Relaxed surfaces of MgZr3N2C2 (I4/mmm)

Miller indices refer to the conventional cell with roughly a = 4.6 Å, c = 9.2 Å. A slab's termination, or an adsorbate's site, needn't be the most stable one. Unless it was free, the lattice is the bulk crystal's, which may come from another functional.

A (001) slab (6 C, 3 Mg, 6 N and 9 Zr atoms), relaxed in r2SCAN with the first 8 atoms held:
24
Lattice="4.6099 0 0 0 4.6099 0 0 0 26.6561" pbc="T T F"
Mg 0 0 12.136
N 2.305 0 12.136
N 0 2.305 12.136
Zr 2.305 2.305 12.136
C 2.305 2.305 14.389
C 0 0 14.52
Zr 2.305 0 14.454
Zr 0 2.305 14.454
Zr 0 0 7.525
N 2.305 0 7.566
N 0 2.305 7.566
Mg 2.305 2.305 7.585
C 0 0 9.669
Zr 2.305 0 9.795
Zr 0 2.305 9.795
C 2.305 2.305 9.906
Zr 0 0 16.764
N 2.305 0 16.803
N 0 2.305 16.803
Mg 2.305 2.305 16.777
C 0 0 18.997
Zr 2.305 0 18.992
Zr 0 2.305 18.992
C 2.305 2.305 19.196

A (100) slab (10 C, 5 Mg, 10 N and 15 Zr atoms), relaxed in r2SCAN:
40
Lattice="4.6099 0 0 0 9.2724 0 0 0 24.2198" pbc="T T F"
Zr 2.305 2.266 7.538
N 2.305 4.636 7.485
Zr 2.305 7.006 7.538
Mg 0 0 7.631
N 2.305 0 7.609
C 0 2.379 7.558
Zr 0 4.636 7.641
C 0 6.893 7.558
Zr 2.305 0 9.828
Zr 0 2.287 9.808
C 2.305 2.254 9.765
N 0 4.636 9.782
Mg 2.305 4.636 9.79
Zr 0 6.986 9.808
C 2.305 7.018 9.765
N 0 0 9.869
Mg 0 0 12.11
N 2.305 0 12.11
Zr 2.305 2.341 12.11
C 0 2.397 12.11
Zr 0 4.636 12.11
N 2.305 4.636 12.11
C 0 6.875 12.11
Zr 2.305 6.931 12.11
N 0 0 14.35
Zr 2.305 0 14.392
Zr 0 2.287 14.411
N 0 4.636 14.438
Mg 2.305 4.636 14.43
Zr 0 6.986 14.411
C 2.305 2.254 14.455
C 2.305 7.018 14.455
Mg 0 0 16.589
N 2.305 0 16.611
Zr 0 4.636 16.579
Zr 2.305 2.266 16.682
C 0 2.379 16.661
N 2.305 4.636 16.735
C 0 6.893 16.661
Zr 2.305 7.006 16.682
